Relaxed structures: TiSi2

Films of TiSi2 with (0001) faces were cut to different thicknesses. Each has the bulk's composition, and bare surfaces. The in-plane lattice was held at the bulk's, and all atoms relaxed.

TiSi2 (P6222), relaxed in TM (VASP):
{"group": "P6_222", "cell": {"a": 4.676, "c": 6.545}, "sites": [["Si", "6i", 0.1622, 0.3244, 0], ["Ti", "3c", 0, 0.5, "2/3"]]}

The (0001) surface of TiSi2 (P6222), 4.4 Å film, relaxed in r2SCAN (our DFT code):
6
Lattice="4.7045 0 0 -2.3523 4.0742 0 0 0 15.1819" pbc="T T F"
Si 1.03 0.763 6.478
Si 1.322 3.311 6.478
Ti -1.176 2.037 6.682
Ti 2.352 0 8.5
Si 0.146 1.274 8.704
Si 2.206 2.801 8.704

The (0001) surface of TiSi2 (P6222), 4.4 Å film, relaxed in PBEsol (Quantum ESPRESSO):
6
Lattice="4.6829 0 0 -2.3415 4.0556 0 0 0 15.1819" pbc="T T F"
Si 1.052 0.745 6.486
Si 1.29 3.311 6.486
Ti -1.171 2.028 6.659
Ti 2.341 0 8.523
Si 0.119 1.283 8.695
Si 2.222 2.772 8.695

The (0001) surface of TiSi2 (P6222), 4.4 Å film, relaxed in LDA (our DFT code):
6
Lattice="4.6516 0 0 -2.3258 4.0284 0 0 0 15.1819" pbc="T T F"
Si 1.05 0.736 6.494
Si 1.276 3.292 6.494
Ti -1.163 2.014 6.664
Ti 2.326 0 8.517
Si 0.113 1.278 8.688
Si 2.213 2.751 8.688

The (0001) surface of TiSi2 (P6222), 6.5 Å film, relaxed in r2SCAN (our DFT code):
9
Lattice="4.7045 0 0 -2.3523 4.0742 0 0 0 17.3637" pbc="T T F"
Si 1.172 0.712 6.518
Ti -1.176 2.037 6.5
Si 1.18 3.362 6.518
Ti 2.352 0 8.682
Si 0 1.299 8.682
Si 2.352 2.775 8.682
Si 3.533 0.712 10.845
Si -1.18 3.362 10.845
Ti 1.176 2.037 10.863

The (0001) surface of TiSi2 (P6222), 6.5 Å film, relaxed in PBEsol (Quantum ESPRESSO):
9
Lattice="4.6829 0 0 -2.3415 4.0556 0 0 0 17.3637" pbc="T T F"
Si 1.166 0.702 6.525
Ti -1.171 2.028 6.505
Si 1.175 3.353 6.525
Ti 2.341 0 8.682
Si 0 1.307 8.682
Si 2.341 2.749 8.682
Si 3.517 0.702 10.839
Si -1.175 3.353 10.839
Ti 1.171 2.028 10.859

The (0001) surface of TiSi2 (P6222), 6.5 Å film, relaxed in LDA (our DFT code):
9
Lattice="4.6516 0 0 -2.3258 4.0284 0 0 0 17.3637" pbc="T T F"
Si 1.158 0.696 6.54
Ti -1.163 2.014 6.523
Si 1.168 3.332 6.54
Ti 2.326 0 8.682
Si 0 1.301 8.682
Si 2.326 2.727 8.682
Si 3.493 0.696 10.824
Ti 1.163 2.014 10.841
Si -1.168 3.332 10.824

The (0001) surface of TiSi2 (P6222), 6.5 Å film, relaxed in TM (VASP):
9
Lattice="4.6761 0 0 -2.3381 4.0496 0 0 0 17.3637" pbc="T T F"
Si 1.16 0.701 6.525
Ti -1.169 2.025 6.504
Si 1.178 3.348 6.525
Ti 2.338 0 8.682
Si 0 1.301 8.682
Si 2.338 2.748 8.682
Si 3.516 0.701 10.839
Si -1.178 3.348 10.839
Ti 1.169 2.025 10.86

The (0001) surface of TiSi2 (P6222), 8.7 Å film, relaxed in r2SCAN (our DFT code):
12
Lattice="4.7045 0 0 -2.3523 4.0742 0 0 0 19.5456" pbc="T T F"
Si 1.198 0.697 6.529
Ti -1.176 2.037 6.462
Si 1.155 3.377 6.529
Ti 2.352 0 8.716
Si -0.023 1.309 8.669
Si 2.375 2.766 8.669
Ti 1.176 2.037 10.83
Si 3.583 0.674 10.877
Si -1.23 3.4 10.877
Si 1.202 0.689 13.017
Si 1.15 3.385 13.017
Ti -1.176 2.037 13.083

The (0001) surface of TiSi2 (P6222), 8.7 Å film, relaxed in PBEsol (Quantum ESPRESSO):
12
Lattice="4.6829 0 0 -2.3415 4.0556 0 0 0 19.5456" pbc="T T F"
Si 1.186 0.692 6.539
Ti -1.171 2.028 6.472
Si 1.156 3.364 6.539
Ti 2.341 0 8.717
Si -0.023 1.314 8.672
Si 2.365 2.742 8.672
Ti 1.171 2.028 10.829
Si 3.557 0.677 10.874
Si -1.215 3.379 10.874
Si 1.192 0.681 13.007
Si 1.149 3.375 13.007
Ti -1.171 2.028 13.074

The (0001) surface of TiSi2 (P6222), 8.7 Å film, relaxed in LDA (our DFT code):
12
Lattice="4.6516 0 0 -2.3258 4.0284 0 0 0 19.5456" pbc="T T F"
Ti -1.163 2.014 6.498
Si 1.177 0.687 6.563
Si 1.149 3.341 6.563
Ti 2.326 0 8.723
Si -0.024 1.307 8.681
Si 2.349 2.721 8.681
Ti 1.163 2.014 10.823
Si 3.531 0.674 10.865
Si -1.205 3.354 10.865
Si 1.183 0.676 12.983
Ti -1.163 2.014 13.048
Si 1.142 3.353 12.983

The (0001) surface of TiSi2 (P6222), 8.7 Å film, relaxed in TM (VASP):
12
Lattice="4.6761 0 0 -2.3381 4.0496 0 0 0 19.5456" pbc="T T F"
Si 1.18 0.692 6.538
Ti -1.169 2.025 6.464
Si 1.158 3.358 6.538
Ti 2.338 0 8.716
Si -0.023 1.307 8.67
Si 2.362 2.742 8.67
Ti 1.169 2.025 10.83
Si 3.556 0.674 10.875
Si -1.218 3.376 10.875
Si 1.189 0.676 13.007
Si 1.149 3.374 13.007
Ti -1.169 2.025 13.081

The (0001) surface of TiSi2 (P6222), 10.9 Å film, relaxed in r2SCAN (our DFT code):
15
Lattice="4.7045 0 0 -2.3523 4.0742 0 0 0 21.7274" pbc="T T F"
Si 1.176 0.707 6.533
Ti -1.176 2.037 6.464
Si 1.177 3.367 6.533
Ti 2.352 0 8.692
Si -0.021 1.31 8.682
Si 2.374 2.764 8.682
Si 3.573 0.653 10.864
Ti 1.176 2.037 10.864
Si -1.221 3.421 10.864
Si 1.146 0.637 13.045
Ti -1.176 2.037 13.036
Si 1.207 3.438 13.045
Si 0.024 1.372 15.194
Si 2.328 2.703 15.194
Ti 2.352 0 15.263

The (0001) surface of TiSi2 (P6222), 10.9 Å film, relaxed in PBEsol (Quantum ESPRESSO):
15
Lattice="4.6829 0 0 -2.3415 4.0556 0 0 0 21.7274" pbc="T T F"
Si 1.167 0.7 6.547
Ti -1.171 2.028 6.476
Si 1.175 3.355 6.547
Ti 2.341 0 8.697
Si -0.022 1.316 8.688
Si 2.364 2.74 8.688
Si 3.549 0.655 10.864
Ti 1.171 2.028 10.864
Si -1.207 3.401 10.864
Si 1.151 0.639 13.039
Ti -1.171 2.028 13.03
Si 1.191 3.417 13.039
Si 0.023 1.361 15.181
Si 2.318 2.695 15.181
Ti 2.341 0 15.251

The (0001) surface of TiSi2 (P6222), 10.9 Å film, relaxed in LDA (our DFT code):
15
Lattice="4.6516 0 0 -2.3258 4.0284 0 0 0 21.7274" pbc="T T F"
Ti -1.163 2.014 6.51
Si 1.158 0.695 6.579
Si 1.168 3.333 6.579
Ti 2.326 0 8.711
Si -0.022 1.31 8.704
Si 2.348 2.718 8.704
Si 3.523 0.651 10.864
Ti 1.163 2.014 10.864
Si -1.198 3.377 10.864
Si 1.145 0.636 13.023
Ti -1.163 2.014 13.016
Si 1.18 3.393 13.023
Si 0.023 1.35 15.149
Si 2.303 2.678 15.149
Ti 2.326 0 15.217
